Relaxed crystal structures

Sc3IrAg2 (P-3m1), relaxed in r2SCAN:
{"group": "P-3m1", "cell": {"a": 4.699, "c": 5.835}, "sites": [["Ir", "1a", 0, 0, 0], ["Ag", "2d", "1/3", "2/3", 0.3437], ["Sc", "1b", 0, 0, 0.5], ["Sc", "2d", "1/3", "2/3", 0.8529]]}

LiSc2Pt2 (Immm), relaxed in r2SCAN:
{"group": "Immm", "cell": {"a": 4.074, "b": 5.635, "c": 7.703}, "sites": [["Li", "2a", 0, 0, 0], ["Sc", "4j", 0.5, 0, 0.2997], ["Pt", "4h", 0, 0.2387, 0.5]]}

LiSc2Pt2 (P4/mbm), relaxed in r2SCAN:
{"group": "P4/mbm", "cell": {"a": 7.46, "c": 3.35}, "sites": [["Li", "2a", 0, 0, 0], ["Sc", "4h", 0.1567, 0.6567, 0.5], ["Pt", "4g", 0.3597, 0.8597, 0]]}
